Relaxed structures: Fm-3m Au(111) on R-3m LaCuO2(01-12)

12 cells of Au(111) on 4 of LaCuO2(01-12), with [10-1] along [01-1-1]; the film is strained by +4.1% and +1.5% in the plane and −3.6% along its normal. The learned potential PET-MAD placed the film on the substrate, for up to three pairs of terminations. DFT then relaxed up to 6 Å on each side of the interface, with the rest of the substrate held and the rest of the film rigid, and the same atoms of each slab alone.

The interface (Au60Cu24La24O48), relaxed in r2SCAN+rVV10:
156
Lattice="0 6.0539 0 -15.3276 0 0 0 0 40.96" pbc="T T F"
O -15.324 4.649 6.584
O -11.492 4.649 6.584
O -7.66 4.649 6.584
O -3.828 4.649 6.584
La -13.408 5.849 7.068
La -9.576 5.849 7.068
La -5.744 5.849 7.068
La -1.912 5.849 7.068
Cu -15.321 2.964 7.159
Cu -11.489 2.964 7.159
Cu -7.657 2.964 7.159
Cu -3.825 2.964 7.159
O -15.322 1.242 7.663
O -11.49 1.242 7.663
O -7.659 1.242 7.663
O -3.827 1.242 7.663
O -13.407 5.856 9.418
O -9.575 5.856 9.418
O -5.743 5.856 9.418
O -1.911 5.856 9.418
La -11.495 1.182 10.062
La -7.663 1.182 10.062
La -3.831 1.182 10.062
La 0 1.182 10.062
Cu -13.408 4.185 10.087
Cu -9.576 4.185 10.087
Cu -5.744 4.185 10.087
Cu -1.912 4.185 10.087
O -13.411 2.508 10.732
O -9.579 2.508 10.732
O -5.747 2.508 10.732
O -1.915 2.508 10.732
O -11.496 1.064 12.495
O -7.664 1.064 12.495
O -3.832 1.064 12.495
O 0 1.064 12.495
La -13.412 2.416 13.153
La -9.58 2.416 13.153
La -5.748 2.416 13.153
La -1.916 2.416 13.153
Cu -11.496 5.443 13.153
Cu -7.664 5.443 13.153
Cu -3.832 5.443 13.153
Cu 0 5.443 13.153
O -11.496 3.768 13.811
O -7.664 3.768 13.811
O -3.832 3.768 13.811
O 0 3.768 13.811
O -13.412 2.276 15.585
O -9.58 2.276 15.585
O -5.748 2.276 15.585
O -1.916 2.276 15.585
Cu -13.412 0.602 16.242
Cu -9.58 0.602 16.242
Cu -5.748 0.602 16.242
Cu -1.916 0.602 16.242
La -11.496 3.629 16.242
La -7.664 3.629 16.242
La -3.832 3.629 16.242
La 0 3.629 16.242
O -13.412 4.981 16.9
O -9.58 4.981 16.9
O -5.748 4.981 16.9
O -1.916 4.981 16.9
O -15.324 3.503 18.67
O -11.51 3.491 18.675
O -7.666 3.477 18.67
O -3.823 3.48 18.675
Cu -11.509 1.813 19.287
Cu -7.666 1.799 19.294
Cu -3.821 1.802 19.289
Cu -0.002 1.827 19.274
La -13.416 4.84 19.349
La -9.582 4.836 19.333
La -5.75 4.836 19.329
La -1.913 4.824 19.352
O -7.668 0.135 19.958
O -3.816 0.14 19.957
O -11.508 0.153 19.956
O -0.009 0.179 19.953
O -9.617 4.769 21.741
O -5.729 4.753 21.731
O -1.841 4.845 21.787
O -13.481 4.873 21.779
La -0.008 0.276 22.346
La -11.484 0.143 22.358
La -7.666 0.064 22.373
La -3.849 0.103 22.361
Cu -5.736 3.108 22.447
Cu -9.597 3.136 22.493
O -9.555 1.383 22.737
O -5.76 1.36 22.707
Cu -13.456 3.291 22.656
Cu -1.878 3.276 22.695
O -13.354 1.51 22.898
O -2.008 1.493 22.925
Au -10.325 3.034 25.107
Au -5.228 3.045 25.097
Au -0.098 3.086 25.083
Au -2.693 4.442 25.111
Au -12.857 4.465 25.093
Au -2.625 1.443 25.218
Au -12.909 1.451 25.206
Au -7.78 4.426 25.184
Au -7.763 1.49 25.336
Au -10.263 5.946 25.32
Au -5.282 5.942 25.292
Au -0.104 5.913 25.392
Au -14.628 1.491 27.507
Au -9.532 1.477 27.538
Au -4.37 1.487 27.456
Au -12.023 2.948 27.465
Au -6.88 2.976 27.54
Au -1.792 2.968 27.495
Au -4.342 4.44 27.511
Au -12.096 5.989 27.485
Au -1.882 5.98 27.54
Au -14.548 4.41 27.556
Au -9.479 4.424 27.554
Au -6.964 5.973 27.556
Au -11.212 1.438 29.796
Au -6.103 1.438 29.796
Au -0.994 1.438 29.796
Au -13.767 2.951 29.796
Au -8.658 2.951 29.796
Au -3.548 2.951 29.796
Au -11.212 4.465 29.796
Au -6.103 4.465 29.796
Au -0.994 4.465 29.796
Au -13.767 5.978 29.796
Au -8.658 5.978 29.796
Au -3.548 5.978 29.796
Au -12.925 1.436 32.076
Au -7.816 1.436 32.076
Au -2.707 1.436 32.076
Au -10.371 2.95 32.076
Au -5.262 2.95 32.076
Au -0.153 2.95 32.076
Au -12.925 4.463 32.076
Au -7.816 4.463 32.076
Au -2.707 4.463 32.076
Au -10.371 5.977 32.076
Au -5.262 5.977 32.076
Au -0.153 5.977 32.076
Au -14.637 1.44 34.403
Au -9.528 1.44 34.403
Au -4.419 1.44 34.403
Au -12.083 2.953 34.403
Au -6.973 2.953 34.403
Au -1.864 2.953 34.403
Au -14.637 4.467 34.403
Au -9.528 4.467 34.403
Au -4.419 4.467 34.403
Au -12.083 5.98 34.403
Au -6.973 5.98 34.403
Au -1.864 5.98 34.403

The strained slab of Fm-3m Au(111) alone (Au60), relaxed in r2SCAN+rVV10:
60
Lattice="0 6.0539 0 -15.3276 0 0 0 0 22.4" pbc="T T F"
Au -12.894 1.433 6.595
Au -7.785 1.433 6.595
Au -2.675 1.433 6.595
Au -10.339 2.947 6.595
Au -5.23 2.947 6.595
Au -0.121 2.947 6.595
Au -12.894 4.46 6.595
Au -7.785 4.46 6.595
Au -2.675 4.46 6.595
Au -10.339 5.974 6.595
Au -5.23 5.974 6.595
Au -0.121 5.974 6.595
Au -14.613 1.435 8.917
Au -9.504 1.435 8.917
Au -4.395 1.435 8.917
Au -12.059 2.949 8.917
Au -6.95 2.949 8.917
Au -1.84 2.949 8.917
Au -14.613 4.462 8.917
Au -9.504 4.462 8.917
Au -4.395 4.462 8.917
Au -12.059 5.976 8.917
Au -6.95 5.976 8.917
Au -1.84 5.976 8.917
Au -11.224 1.438 11.197
Au -6.115 1.438 11.197
Au -1.006 1.438 11.197
Au -13.779 2.951 11.197
Au -8.67 2.951 11.197
Au -3.561 2.951 11.197
Au -11.224 4.465 11.197
Au -6.115 4.465 11.197
Au -1.006 4.465 11.197
Au -13.779 5.978 11.197
Au -8.67 5.978 11.197
Au -3.561 5.978 11.197
Au -12.938 1.436 13.478
Au -7.828 1.436 13.478
Au -2.719 1.436 13.478
Au -10.383 2.95 13.478
Au -5.274 2.95 13.478
Au -0.165 2.95 13.478
Au -12.938 4.463 13.478
Au -7.828 4.463 13.478
Au -2.719 4.463 13.478
Au -10.383 5.976 13.478
Au -5.274 5.976 13.478
Au -0.165 5.976 13.478
Au -14.649 1.439 15.805
Au -9.54 1.439 15.805
Au -4.431 1.439 15.805
Au -12.095 2.953 15.805
Au -6.986 2.953 15.805
Au -1.876 2.953 15.805
Au -14.649 4.466 15.805
Au -9.54 4.466 15.805
Au -4.431 4.466 15.805
Au -12.095 5.98 15.805
Au -6.986 5.98 15.805
Au -1.876 5.98 15.805
